Relaxed point defects in Cu2Ga2Al4TeS9 (P1)

Each is one defect in a periodic cell, named by the atoms that it adds and removes. Nearby atoms may have rearranged, and its site needn't be the most stable one. Unless it was free, the lattice is the bulk crystal's, which may come from another functional.

Cu in place of one S atom (Al12Cu7Ga6S26Te3, charge +1), loosely relaxed in r2SCAN:
54
Lattice="0.1305 -8.6415 -4.9327 -0.0336 2.1955 -9.829 11.8851 -0.0358 0.0046" pbc="T T T"
S 4.357 -5.349 -13.814
S 7.792 -6.485 -13.258
Al 2.678 -4.342 -12.749
Al 9.49 -6.429 -11.829
S 6.473 -3.206 -11.803
Ga 1.119 -0.921 -11.421
S 10.038 -4.343 -11.273
S 1.985 -5.368 -10.875
Al 4.846 -2.086 -10.774
S 5.461 0.076 -10.422
S 5.573 -6.449 -10.345
Cu 8.225 -3.281 -10.319
S 8.97 -7.545 -9.809
S 8.78 -1.064 -9.779
Cu 3.763 -5.389 -9.427
Te 0.536 -2.401 -9.402
Cu 3.654 1.141 -9.434
S 4.301 -3.202 -8.92
Al 7.145 -6.468 -8.761
Al 7.032 0.061 -8.761
S 7.763 -4.375 -8.327
Ga 10.712 -7.624 -8.211
Ga 10.543 -1.084 -8.234
S 11.269 -5.413 -7.804
Al 2.65 -2.197 -7.838
S 11.185 1.1 -7.816
S 3.24 -6.443 -7.384
S 3.099 0.045 -7.385
S 6.416 -1.135 -6.961
S 6.62 -7.653 -6.895
Al 9.427 -4.317 -6.863
Ga 1.337 -5.323 -6.487
Ga 1.23 1.196 -6.479
S 10.035 -2.214 -6.332
S 1.955 -3.228 -5.968
Al 5.039 -6.396 -5.796
Cu 8.301 -0.885 -5.818
Al 4.917 0.083 -5.838
Cu 8.357 -7.521 -5.366
S 5.584 -4.249 -5.42
S 8.83 -5.288 -4.817
Te 0.605 -6.743 -4.479
Cu 3.735 -3.285 -4.515
Te 0.623 -0.265 -4.455
S 4.453 -1.126 -3.935
Al 7.044 -4.054 -3.694
Ga 10.601 -5.405 -3.311
S 11.063 -3.192 -2.902
Al 2.733 -0.057 -2.866
Cu 6.584 -1.661 -2.696
S 3.065 -4.275 -2.499
Al 9.037 -2.167 -2.067
S 9.873 -0.124 -1.486
S 1.914 -1.068 -1.044

Cu in place of one S atom (Al12Cu7Ga6S26Te3, charge -1), loosely relaxed in r2SCAN:
54
Lattice="0.1305 -8.6415 -4.9327 -0.0336 2.1955 -9.829 11.8851 -0.0358 0.0046" pbc="T T T"
S 4.331 -5.288 -13.786
S 7.808 -6.52 -13.249
Al 2.672 -4.274 -12.706
S 3.208 -2.091 -12.238
Al 9.486 -6.423 -11.808
S 6.546 -3.236 -11.813
S 10.088 -4.347 -11.284
S 1.966 -5.401 -10.871
Al 4.965 -2.073 -10.738
S 5.522 -6.439 -10.352
Cu 8.29 -3.307 -10.318
S 5.495 0.057 -10.309
S 8.913 -7.567 -9.808
S 8.842 -1.093 -9.78
Te 0.607 -2.301 -9.504
Cu 3.737 -5.359 -9.417
Cu 3.766 1.141 -9.316
S 4.345 -3.206 -8.893
Al 7.076 -6.479 -8.752
Al 7.042 0.017 -8.717
S 7.73 -4.383 -8.353
Ga 10.615 -7.643 -8.203
Ga 10.611 -1.153 -8.241
Al 2.648 -2.186 -7.888
S 11.231 -5.437 -7.827
S 11.17 1.066 -7.775
S 3.128 -6.393 -7.398
S 3.08 0.047 -7.376
S 6.502 -7.597 -6.893
Al 9.384 -4.363 -6.886
S 6.455 -1.097 -6.862
Ga 1.262 -5.291 -6.452
Ga 1.21 1.15 -6.46
S 10.016 -2.274 -6.351
S 1.927 -3.189 -6.003
Al 4.928 -6.393 -5.831
Al 4.862 0.074 -5.808
Cu 8.307 -7.73 -5.457
S 5.439 -4.263 -5.489
Cu 8.225 -1.164 -5.402
S 8.771 -5.474 -4.94
Cu 3.663 -3.248 -4.463
Te 0.507 -0.315 -4.397
Te 0.489 -6.439 -4.316
S 4.223 -1.058 -3.981
Al 6.993 -4.323 -3.898
S 7.583 -2.207 -3.461
Cu 11.456 -2.934 -3.339
Ga 10.313 -4.993 -3.156
Al 2.65 -0.011 -2.808
Al 9.353 -2.372 -2.119
Ga 1.291 -2.908 -1.813
S 9.936 -0.239 -1.484
S 2.031 -0.929 -0.907

Cu in place of one S atom (Al12Cu7Ga6S26Te3, charge -3), loosely relaxed in r2SCAN:
54
Lattice="0.1305 -8.6415 -4.9327 -0.0336 2.1955 -9.829 11.8851 -0.0358 0.0046" pbc="T T T"
S 4.406 -5.321 -13.837
S 7.738 -6.499 -13.201
Al 2.731 -4.31 -12.783
Al 9.477 -6.45 -11.817
S 6.617 -3.229 -11.833
S 10.094 -4.398 -11.285
S 2.002 -5.262 -10.927
Al 5.019 -2.1 -10.76
S 5.497 -6.444 -10.362
Cu 8.35 -3.26 -10.323
S 5.529 0.031 -10.329
S 8.885 -7.556 -9.794
S 8.842 -1.024 -9.826
Te 0.613 -2.294 -9.492
Cu 3.718 -5.347 -9.433
Cu 3.812 1.097 -9.303
S 4.366 -3.2 -8.907
Al 7.068 -6.466 -8.784
Al 7.068 0.023 -8.729
S 7.74 -4.375 -8.381
Ga 10.597 -1.07 -8.29
Ga 10.575 -7.638 -8.14
Al 2.664 -2.172 -7.899
S 11.241 -5.426 -7.848
S 11.15 1.071 -7.7
S 3.082 -6.456 -7.454
S 3.091 0.031 -7.384
S 6.447 -7.582 -6.939
Al 9.391 -4.34 -6.901
S 6.468 -1.083 -6.873
Ga 1.254 -5.332 -6.459
S 9.968 -2.235 -6.433
Ga 1.215 1.14 -6.105
S 1.958 -3.24 -6.034
Al 4.898 -6.393 -5.879
Al 4.832 0.068 -5.863
S 5.485 -4.282 -5.5
Cu 8.218 -1.158 -5.383
Cu 8.096 -7.511 -5.347
S 8.848 -5.37 -4.916
Cu 3.694 -3.245 -4.527
Te 0.601 -6.722 -4.441
Te 0.271 -0.683 -4.167
S 4.149 -1.043 -4.035
Al 7.071 -4.276 -3.902
S 7.488 -2.131 -3.443
Ga 10.657 -5.076 -3.139
Cu 11.32 -2.88 -3.074
Al 2.526 -0.094 -2.833
S 3.354 -4.331 -2.488
Al 9.354 -2.076 -2.169
Ga 1.374 -3.072 -1.919
S 9.698 0.029 -1.354
S 2.114 -1.094 -0.921

Cu in place of one S atom (Al12Cu7Ga6S26Te3, charge -2, atomic moments summing to 0.6 μB), loosely relaxed in r2SCAN:
54
Lattice="0.1305 -8.6415 -4.9327 -0.0336 2.1955 -9.829 11.8851 -0.0358 0.0046" pbc="T T T"
S 4.388 -5.322 -13.794
S 7.778 -6.512 -13.221
Al 2.694 -4.344 -12.74
S 3.253 -2.166 -12.266
Al 9.485 -6.408 -11.808
S 6.593 -3.234 -11.816
S 10.108 -4.347 -11.306
S 1.97 -5.415 -10.886
Al 4.987 -2.109 -10.747
S 5.514 -6.447 -10.353
Cu 8.339 -3.273 -10.325
S 5.486 0.026 -10.301
S 8.904 -7.55 -9.806
S 8.842 -1.037 -9.814
Te 0.612 -2.3 -9.513
Cu 3.725 -5.374 -9.421
Cu 3.766 1.116 -9.295
S 4.34 -3.223 -8.895
Al 7.079 -6.465 -8.762
Al 7.05 0.018 -8.723
S 7.742 -4.369 -8.372
Ga 10.592 -1.136 -8.279
Ga 10.598 -7.6 -8.174
Al 2.635 -2.208 -7.888
S 11.243 -5.399 -7.836
S 11.153 1.062 -7.759
S 3.123 -6.427 -7.412
S 3.062 0.022 -7.36
S 6.469 -7.594 -6.919
Al 9.384 -4.341 -6.884
S 6.454 -1.091 -6.864
Ga 1.263 -5.328 -6.449
S 9.982 -2.239 -6.388
Ga 1.174 1.105 -6.376
S 1.94 -3.231 -6.002
Al 4.925 -6.397 -5.837
Al 4.847 0.065 -5.818
S 5.468 -4.276 -5.479
Cu 8.182 -7.589 -5.387
Cu 8.209 -1.162 -5.374
S 8.815 -5.408 -4.924
Cu 3.675 -3.267 -4.475
Te 0.578 -6.658 -4.41
Te 0.433 -0.428 -4.322
S 4.189 -1.066 -3.997
Al 7.046 -4.289 -3.887
S 7.509 -2.15 -3.431
Ga 10.572 -5.011 -3.201
Cu 11.354 -2.817 -3.223
Al 2.615 -0.05 -2.796
Al 9.358 -2.159 -2.154
Ga 1.321 -3 -1.913
S 9.802 -0.036 -1.411
S 2.064 -1.025 -0.912

Cu in place of one Te atom (Al12Cu7Ga6S27Te2, charge +1), loosely relaxed in r2SCAN:
54
Lattice="0.1305 -8.6415 -4.9327 -0.0336 2.1955 -9.829 11.8851 -0.0358 0.0046" pbc="T T T"
S 4.195 -5.326 -13.891
S 7.784 -6.458 -13.29
Al 2.547 -4.315 -12.849
Al 9.455 -6.394 -11.834
S 6.485 -3.199 -11.796
S 10.089 -4.312 -11.359
Ga 1.214 -0.912 -11.37
S 1.897 -5.313 -10.967
Al 4.859 -2.075 -10.722
Cu 8.302 -3.259 -10.392
S 5.473 -6.406 -10.314
S 5.384 0.068 -10.342
S 8.931 -7.495 -9.818
S 8.826 -0.989 -9.829
Cu 3.657 -5.359 -9.396
Te 0.553 -2.38 -9.368
Cu 3.602 1.097 -9.378
S 4.265 -3.214 -8.868
Al 7.094 -6.399 -8.758
Al 6.963 0.083 -8.747
S 7.835 -4.306 -8.407
Ga 10.675 -7.502 -8.261
Ga 10.568 -1.006 -8.302
S 11.231 1.293 -7.946
S 11.331 -5.381 -7.682
Al 2.604 -2.298 -7.703
S 3.115 -6.42 -7.364
S 3.036 -0.004 -7.35
S 6.584 -7.53 -6.886
Al 9.471 -4.216 -6.903
S 6.454 -1.048 -6.877
Ga 1.215 1.211 -6.503
S 10.031 -2.092 -6.407
Ga 1.225 -5.57 -6.13
Al 4.984 -6.35 -5.854
S 1.855 -3.374 -5.847
Al 4.86 0.09 -5.791
Cu 8.367 -7.569 -5.433
S 5.546 -4.235 -5.408
Cu 8.228 -1.08 -5.423
S 8.935 -5.336 -4.918
Cu 0.315 -7.447 -4.68
Cu 3.699 -3.226 -4.518
Te 0.519 -0.219 -4.491
S 4.259 -1.065 -3.951
Al 7.112 -4.232 -3.797
Ga 10.795 -5.594 -3.493
S 7.789 -2.121 -3.408
S 11.294 -3.296 -2.942
Al 2.624 -0.008 -2.892
S 3.061 -4.278 -2.492
Al 9.491 -2.134 -1.988
S 10.112 0.019 -1.39
S 1.816 -0.957 -0.982

Cu in place of one Te atom (Al12Cu7Ga6S27Te2, charge -1), loosely relaxed in r2SCAN:
54
Lattice="0.1305 -8.6415 -4.9327 -0.0336 2.1955 -9.829 11.8851 -0.0358 0.0046" pbc="T T T"
S 4.173 -5.275 -13.941
Al 2.293 -4.196 -13.262
S 7.754 -6.57 -13.226
Al 9.423 -6.516 -11.753
S 6.399 -3.257 -11.788
Ga 1.139 -0.883 -11.457
S 1.896 -5.244 -11.224
S 9.976 -4.446 -11.199
Al 4.794 -2.049 -10.828
S 5.585 -6.418 -10.36
S 5.39 0.058 -10.353
Cu 8.167 -3.333 -10.313
Cu 3.68 -5.269 -9.77
S 8.767 -1.132 -9.779
Cu 3.614 1.169 -9.467
Te 0.54 -2.388 -9.413
S 4.256 -3.184 -8.98
Al 6.96 -0.012 -8.75
Al 7.137 -6.489 -8.731
S 7.835 -4.42 -8.282
Ga 10.512 -1.153 -8.215
Ga 10.678 -7.585 -8.085
Al 2.669 -2.084 -7.899
S 11.104 1.074 -7.84
S 3.408 -6.373 -7.587
S 3.075 0.143 -7.426
S 11.345 -5.613 -7.122
S 6.659 -7.663 -6.883
S 6.431 -1.119 -6.869
Al 9.427 -4.402 -6.712
Ga 1.169 1.269 -6.557
S 10 -2.246 -6.326
Ga 2.181 -5.232 -5.978
S 1.928 -3.01 -6.027
Al 5.086 -6.454 -5.904
Al 4.876 0.115 -5.838
S 5.5 -4.297 -5.441
Cu 8.203 -1.173 -5.383
Cu 8.374 -7.679 -5.342
Cu 0.366 -6.199 -5.013
S 8.783 -5.448 -4.754
S 8.825 1.032 -4.791
Cu 3.685 -3.218 -4.561
Te 0.56 -0.121 -4.472
S 4.287 -1.032 -3.998
Al 7.032 -4.323 -3.793
S 7.679 -2.22 -3.383
Ga 10.771 -5.779 -3.325
S 11.165 -3.347 -2.908
Al 2.671 0.036 -2.907
S 2.997 -4.238 -2.564
Al 9.39 -2.244 -1.966
S 10.017 -0.183 -1.354
S 1.843 -0.979 -1.074

Cu in place of one Te atom (Al12Cu7Ga6S27Te2, charge -3), loosely relaxed in r2SCAN:
54
Lattice="0.1305 -8.6415 -4.9327 -0.0336 2.1955 -9.829 11.8851 -0.0358 0.0046" pbc="T T T"
S 4.534 -5.351 -13.752
S 7.848 -6.507 -13.299
Al 2.524 -4.585 -12.968
Al 9.464 -6.379 -11.773
S 6.451 -3.15 -11.8
Ga 1.238 -0.912 -11.461
S 9.931 -4.315 -11.242
S 2.114 -5.367 -10.823
Al 4.793 -2.038 -10.795
S 5.597 -6.431 -10.404
Cu 8.171 -3.238 -10.296
S 5.398 0.075 -10.338
S 8.905 -7.553 -9.812
S 8.817 -1.014 -9.818
Cu 3.842 -5.407 -9.359
Te 0.56 -2.338 -9.4
Cu 3.638 1.212 -9.392
S 4.26 -3.167 -8.922
Al 7.098 -6.43 -8.761
Al 6.991 0.062 -8.774
S 7.59 -4.297 -8.334
Ga 10.565 -1.017 -8.25
Ga 10.652 -7.461 -8.238
S 11.091 -5.281 -7.934
Al 2.612 -2.226 -7.76
S 11.198 1.217 -7.824
S 3.304 -6.443 -7.386
S 3.049 0.056 -7.389
S 6.621 -7.576 -6.904
Al 9.319 -4.295 -6.933
S 6.442 -1.061 -6.903
S 9.953 -2.177 -6.422
Ga 1.227 1.277 -6.444
Ga 1.139 -5.543 -6.13
S 1.863 -3.243 -5.962
Al 5.005 -6.437 -5.818
Al 4.849 0.105 -5.841
Cu 8.383 -7.557 -5.426
S 5.445 -4.268 -5.4
Cu 8.196 -1.114 -5.407
S 8.801 -5.309 -4.921
Cu 3.618 -3.219 -4.497
Cu 0.678 -6.966 -4.401
Te 0.523 -0.19 -4.447
S 4.257 -1.048 -4.011
Al 7.057 -4.259 -3.857
Ga 10.85 -5.792 -3.491
S 7.739 -2.155 -3.401
S 11.24 -3.29 -2.903
Al 2.678 0.044 -2.881
S 3.061 -4.319 -2.505
Al 9.487 -2.143 -2.015
S 10.051 -0.022 -1.445
S 1.897 -1.001 -1.037

Cu in place of one Te atom (Al12Cu7Ga6S27Te2, charge -2, atomic moments summing to 0.6 μB), loosely relaxed in r2SCAN:
54
Lattice="0.1305 -8.6415 -4.9327 -0.0336 2.1955 -9.829 11.8851 -0.0358 0.0046" pbc="T T T"
S 4.404 -5.315 -13.828
S 7.819 -6.5 -13.286
Al 2.504 -4.417 -13.005
Al 9.441 -6.403 -11.762
S 6.445 -3.175 -11.801
Ga 1.206 -0.907 -11.446
S 9.92 -4.344 -11.18
S 2.029 -5.34 -10.949
Al 4.809 -2.041 -10.794
S 5.583 -6.418 -10.395
Cu 8.154 -3.229 -10.278
S 5.39 0.076 -10.341
S 8.915 -7.555 -9.783
S 8.81 -1.018 -9.807
Cu 3.773 -5.365 -9.469
Te 0.552 -2.352 -9.4
Cu 3.62 1.192 -9.404
S 4.265 -3.176 -8.933
Al 7.102 -6.433 -8.753
Al 6.982 0.062 -8.766
S 7.681 -4.327 -8.301
Ga 10.666 -7.486 -8.213
Ga 10.551 -1.043 -8.244
S 11.221 -5.341 -7.785
Al 2.623 -2.222 -7.78
S 11.17 1.192 -7.832
S 3.29 -6.425 -7.468
S 3.052 0.054 -7.393
S 6.609 -7.584 -6.9
Al 9.396 -4.31 -6.875
S 6.447 -1.065 -6.897
Ga 1.21 1.244 -6.477
S 9.978 -2.174 -6.391
Ga 1.361 -5.538 -6.155
S 1.889 -3.259 -5.969
Al 5.007 -6.403 -5.866
Al 4.863 0.109 -5.837
Cu 8.373 -7.564 -5.42
S 5.475 -4.258 -5.409
Cu 8.2 -1.117 -5.399
S 8.837 -5.336 -4.872
Cu 0.588 -6.891 -4.471
Cu 3.648 -3.216 -4.511
Te 0.526 -0.191 -4.458
S 4.27 -1.049 -4.008
Al 7.072 -4.266 -3.841
Ga 10.802 -5.794 -3.376
S 7.732 -2.157 -3.392
S 11.224 -3.311 -2.893
Al 2.67 0.025 -2.903
S 3.045 -4.303 -2.524
Al 9.471 -2.148 -1.999
S 10.06 -0.032 -1.416
S 1.879 -0.994 -1.048

Cu in place of one Ga atom (Al12Cu7Ga5S27Te3, charge -2), loosely relaxed in r2SCAN:
54
Lattice="0.1305 -8.6415 -4.9327 -0.0336 2.1955 -9.829 11.8851 -0.0358 0.0046" pbc="T T T"
S 4.359 -5.32 -13.824
S 7.784 -6.515 -13.259
Al 2.73 -4.262 -12.742
Al 9.467 -6.458 -11.817
S 6.501 -3.212 -11.784
Cu 1.239 -0.889 -11.493
S 10.044 -4.37 -11.306
S 1.979 -5.353 -10.906
Al 4.843 -2.047 -10.789
S 5.526 -6.42 -10.346
Cu 8.275 -3.266 -10.329
S 5.427 0.069 -10.318
S 8.913 -7.547 -9.799
S 8.819 -1.055 -9.771
Te 0.573 -2.353 -9.459
Cu 3.73 -5.336 -9.418
Cu 3.619 1.159 -9.432
S 4.303 -3.171 -8.904
Al 7.09 -6.453 -8.753
Al 6.994 0.023 -8.742
S 7.77 -4.362 -8.353
Ga 10.666 -7.61 -8.232
Ga 10.616 -1.164 -8.241
Al 2.584 -2.19 -7.871
S 11.25 -5.405 -7.816
S 11.151 1.076 -7.787
S 3.168 -6.406 -7.409
S 3.06 0.065 -7.401
S 6.533 -7.568 -6.893
Al 9.424 -4.311 -6.874
S 6.442 -1.068 -6.86
Ga 1.31 -5.28 -6.484
Ga 1.215 1.202 -6.48
S 9.978 -2.218 -6.346
S 1.963 -3.21 -5.957
Al 4.955 -6.375 -5.833
Al 4.833 0.096 -5.821
Cu 8.299 -7.629 -5.417
S 5.522 -4.258 -5.449
Cu 8.198 -1.131 -5.378
S 8.863 -5.414 -4.887
Te 0.625 -6.72 -4.472
Cu 3.713 -3.254 -4.456
Te 0.554 -0.242 -4.458
S 4.239 -1.047 -3.996
Al 7.055 -4.298 -3.827
S 7.669 -2.195 -3.401
Ga 10.635 -5.358 -3.315
S 11.198 -3.232 -2.88
Al 2.63 -0.058 -2.798
S 3.122 -4.276 -2.454
Al 9.404 -2.207 -2.001
S 9.936 -0.086 -1.454
S 1.876 -1.02 -1.017

Cu in place of one Ga atom (Al12Cu7Ga5S27Te3, charge -1, atomic moments summing to 0.8 μB), loosely relaxed in r2SCAN:
54
Lattice="0.1305 -8.6415 -4.9327 -0.0336 2.1955 -9.829 11.8851 -0.0358 0.0046" pbc="T T T"
S 4.356 -5.321 -13.816
S 7.787 -6.506 -13.255
Al 2.71 -4.292 -12.733
Al 9.47 -6.458 -11.814
S 6.508 -3.214 -11.783
Cu 1.275 -0.931 -11.472
S 10.046 -4.368 -11.295
S 1.968 -5.363 -10.895
Al 4.876 -2.049 -10.764
S 5.524 -6.42 -10.349
Cu 8.275 -3.278 -10.316
S 5.438 0.08 -10.326
S 8.906 -7.548 -9.802
S 8.804 -1.05 -9.783
Te 0.574 -2.4 -9.458
Cu 3.623 1.158 -9.458
Cu 3.732 -5.339 -9.423
S 4.322 -3.18 -8.899
Al 7.085 -6.449 -8.752
Al 6.998 0.035 -8.727
S 7.75 -4.355 -8.338
Ga 10.6 -1.142 -8.268
Ga 10.655 -7.599 -8.241
Al 2.616 -2.181 -7.878
S 11.251 -5.397 -7.82
S 11.156 1.082 -7.808
S 3.159 -6.398 -7.41
S 3.061 0.072 -7.402
S 6.535 -7.561 -6.884
Al 9.423 -4.305 -6.881
S 6.446 -1.08 -6.86
Ga 1.298 -5.281 -6.482
Ga 1.202 1.196 -6.479
S 10.001 -2.212 -6.37
S 1.948 -3.199 -5.979
Al 4.948 -6.381 -5.834
Al 4.845 0.096 -5.823
Cu 8.305 -7.622 -5.412
S 5.488 -4.253 -5.424
Cu 8.217 -1.146 -5.39
S 8.862 -5.4 -4.884
Te 0.62 -6.725 -4.471
Te 0.539 -0.251 -4.457
Cu 3.683 -3.256 -4.44
S 4.228 -1.044 -3.993
Al 7.056 -4.29 -3.822
S 7.677 -2.185 -3.408
Ga 10.625 -5.369 -3.308
S 11.197 -3.237 -2.857
Al 2.61 -0.025 -2.835
S 3.131 -4.284 -2.438
Al 9.401 -2.183 -1.995
S 9.95 -0.068 -1.449
S 1.912 -1.056 -1.043

Cu in place of one Al atom (Al11Cu7Ga6S27Te3, charge -2), loosely relaxed in r2SCAN:
54
Lattice="0.1305 -8.6415 -4.9327 -0.0336 2.1955 -9.829 11.8851 -0.0358 0.0046" pbc="T T T"
S 4.371 -5.366 -13.792
S 7.796 -6.505 -13.267
Cu 2.71 -4.311 -12.683
Al 9.471 -6.453 -11.819
S 6.474 -3.21 -11.803
Ga 1.326 -0.939 -11.44
S 10.016 -4.35 -11.319
S 1.893 -5.342 -10.816
Al 4.821 -2.048 -10.806
S 5.524 -6.389 -10.351
Cu 8.241 -3.256 -10.349
S 5.443 0.055 -10.347
S 8.908 -7.536 -9.803
S 8.812 -1.047 -9.79
Cu 3.672 -5.385 -9.43
Te 0.568 -2.381 -9.418
Cu 3.669 1.173 -9.434
S 4.289 -3.197 -8.935
Al 7.07 -6.435 -8.749
Al 6.977 0.049 -8.745
S 7.747 -4.336 -8.361
Ga 10.664 -7.587 -8.242
Ga 10.573 -1.09 -8.244
S 11.238 -5.387 -7.826
Al 2.664 -2.178 -7.832
S 11.166 1.087 -7.774
S 3.157 -6.416 -7.372
S 3.052 0.071 -7.4
S 6.551 -7.561 -6.9
Al 9.408 -4.318 -6.897
S 6.438 -1.054 -6.867
Ga 1.281 -5.32 -6.424
S 9.989 -2.218 -6.384
Ga 1.235 1.265 -6.399
S 1.935 -3.205 -5.983
Al 4.835 0.138 -5.839
Al 4.948 -6.449 -5.745
Cu 8.308 -7.615 -5.425
S 5.484 -4.277 -5.441
Cu 8.215 -1.114 -5.408
S 8.849 -5.387 -4.896
Cu 3.698 -3.196 -4.482
Te 0.684 -6.731 -4.426
Te 0.523 -0.282 -4.448
S 4.249 -1.009 -4.002
Al 7.026 -4.299 -3.841
Ga 10.659 -5.473 -3.387
S 7.722 -2.204 -3.434
S 11.214 -3.264 -2.876
Al 2.624 -0.002 -2.864
S 3.123 -4.255 -2.506
Al 9.397 -2.166 -1.981
S 9.963 -0.069 -1.448
S 1.892 -1.033 -1.018

Cu in place of one Al atom (Al11Cu7Ga6S27Te3, charge -1, atomic moments summing to 0.8 μB), loosely relaxed in r2SCAN:
54
Lattice="0.1305 -8.6415 -4.9327 -0.0336 2.1955 -9.829 11.8851 -0.0358 0.0046" pbc="T T T"
S 4.265 -5.326 -13.864
S 7.778 -6.499 -13.267
Cu 2.662 -4.364 -12.645
Al 9.454 -6.454 -11.815
S 6.468 -3.219 -11.805
Ga 1.318 -0.964 -11.428
S 10.022 -4.36 -11.293
S 1.843 -5.354 -10.8
Al 4.828 -2.046 -10.803
S 5.515 -6.386 -10.357
Cu 8.236 -3.263 -10.348
S 5.438 0.064 -10.348
S 8.909 -7.539 -9.797
S 8.809 -1.052 -9.789
Cu 3.665 -5.352 -9.458
Cu 3.682 1.211 -9.47
Te 0.569 -2.381 -9.398
S 4.292 -3.182 -8.927
Al 7.079 -6.431 -8.759
Al 6.982 0.046 -8.74
S 7.759 -4.34 -8.353
Ga 10.667 -7.589 -8.239
Ga 10.561 -1.099 -8.238
S 11.259 -5.396 -7.793
Al 2.661 -2.171 -7.82
S 11.15 1.089 -7.791
S 3.156 -6.414 -7.41
S 3.055 0.083 -7.401
S 6.552 -7.561 -6.903
Al 9.418 -4.314 -6.883
S 6.442 -1.064 -6.87
Ga 1.31 -5.305 -6.43
S 9.995 -2.215 -6.37
Ga 1.204 1.232 -6.429
S 1.946 -3.201 -5.964
Al 4.965 -6.398 -5.816
Al 4.849 0.131 -5.84
Cu 8.303 -7.614 -5.426
S 5.508 -4.259 -5.439
Cu 8.214 -1.116 -5.404
S 8.881 -5.398 -4.877
Cu 3.713 -3.199 -4.478
Te 0.521 -0.286 -4.455
Te 0.692 -6.759 -4.426
S 4.265 -1.013 -4.002
Al 7.052 -4.296 -3.83
S 7.734 -2.201 -3.421
Ga 10.664 -5.464 -3.338
S 11.234 -3.26 -2.876
Al 2.625 -0.018 -2.891
S 3.124 -4.264 -2.502
Al 9.408 -2.164 -1.968
S 9.977 -0.063 -1.434
S 1.889 -1.049 -1.04

Ga in place of one S atom (Al12Cu6Ga7S26Te3, charge +1), loosely relaxed in r2SCAN:
54
Lattice="0.1305 -8.6415 -4.9327 -0.0336 2.1955 -9.829 11.8851 -0.0358 0.0046" pbc="T T T"
S 4.425 -5.337 -13.782
S 7.774 -6.498 -13.164
Al 2.729 -4.36 -12.719
S 3.271 -2.157 -12.252
Al 9.542 -6.286 -11.819
S 6.553 -3.253 -11.801
S 10.109 -4.142 -11.491
S 1.966 -5.39 -10.859
Al 5.005 -2.104 -10.708
S 5.504 -6.44 -10.359
Cu 8.329 -3.255 -10.369
S 5.687 0.081 -10.3
S 8.919 -7.494 -9.856
S 8.724 -1.015 -9.696
Te 0.545 -2.294 -9.547
Cu 3.756 -5.301 -9.433
Cu 3.836 1.128 -9.33
Al 7.092 -6.429 -8.803
S 4.295 -3.148 -8.828
Al 7.055 -0.013 -8.465
S 7.747 -4.329 -8.428
Ga 10.575 -1.052 -8.288
Ga 10.511 -7.617 -8.179
S 11.241 -5.432 -7.842
Al 2.544 -2.164 -7.848
S 11.183 1.129 -7.784
S 3.198 -6.416 -7.433
S 3.073 0.038 -7.361
S 6.518 -7.626 -6.957
Al 9.388 -4.308 -6.953
S 6.396 -1.179 -6.735
Ga 1.286 -5.433 -6.51
Ga 1.212 1.173 -6.477
S 10.035 -2.217 -6.401
S 1.826 -3.296 -5.882
Al 4.96 -6.419 -5.828
Al 4.838 0.065 -5.738
S 5.488 -4.292 -5.492
Cu 8.228 -7.774 -5.407
Cu 8.271 -1.063 -5.438
S 8.754 -5.497 -5.045
Te 0.654 -6.826 -4.493
Cu 3.689 -3.314 -4.493
Te 0.495 -0.25 -4.352
S 4.218 -1.128 -3.956
Al 7.022 -4.339 -3.867
Ga 0.075 -3.115 -3.877
Ga 10.589 -5.236 -3.652
S 7.913 -2.325 -3.537
Al 2.68 -0.031 -2.809
Ga 1.441 -3.001 -1.807
Al 8.029 -1.57 -1.479
S 9.888 -0.207 -1.437
S 2.103 -1.036 -0.926

Ga in place of one S atom (Al12Cu6Ga7S26Te3, charge +3), loosely relaxed in r2SCAN:
54
Lattice="0.1305 -8.6415 -4.9327 -0.0336 2.1955 -9.829 11.8851 -0.0358 0.0046" pbc="T T T"
S 4.478 -5.244 -13.88
S 7.799 -6.48 -13.233
Al 2.709 -4.297 -12.782
Al 9.553 -6.435 -11.832
S 6.625 -3.032 -11.697
Ga 1.148 -0.899 -11.375
S 10.112 -4.361 -11.249
S 2 -5.333 -10.932
Al 4.822 -2.088 -10.793
S 5.576 -6.433 -10.382
S 5.436 0.104 -10.352
Cu 8.37 -3.345 -10.225
S 8.988 -7.549 -9.822
S 8.816 -1.063 -9.74
Cu 3.781 -5.321 -9.519
Te 0.564 -2.409 -9.392
Cu 3.664 1.208 -9.386
Al 7.188 -6.413 -8.857
S 4.345 -3.179 -8.919
Al 7.056 0.039 -8.706
S 7.719 -4.341 -8.291
Ga 10.752 -7.581 -8.238
Ga 10.599 -1.102 -8.177
S 11.264 -5.362 -7.855
S 11.213 1.102 -7.857
Al 2.681 -2.175 -7.847
S 3.092 -6.467 -7.558
S 3.115 0.074 -7.381
S 6.611 -7.584 -6.938
Al 9.418 -4.321 -6.879
S 6.426 -1.173 -6.938
Ga 1.28 -5.259 -6.513
Ga 1.238 1.222 -6.49
S 10.047 -2.241 -6.297
Al 4.786 -6.42 -6.056
S 2.019 -3.215 -5.973
Cu 8.336 -0.869 -5.863
Al 4.936 0.094 -5.86
S 5.562 -4.418 -5.504
Cu 8.287 -7.528 -5.342
S 8.888 -5.35 -4.826
Te 0.637 -6.701 -4.498
Cu 3.804 -3.322 -4.533
Te 0.58 -0.309 -4.516
Al 6.686 -5.607 -4.007
S 4.476 -1.146 -3.94
Ga 10.632 -5.403 -3.272
S 11.082 -3.158 -2.893
Al 2.665 -0.111 -2.93
S 3.1 -4.242 -2.509
Ga 6.684 -1.356 -2.513
Al 9.287 -2.062 -1.865
S 9.961 0.014 -1.417
S 1.938 -1.032 -1.033
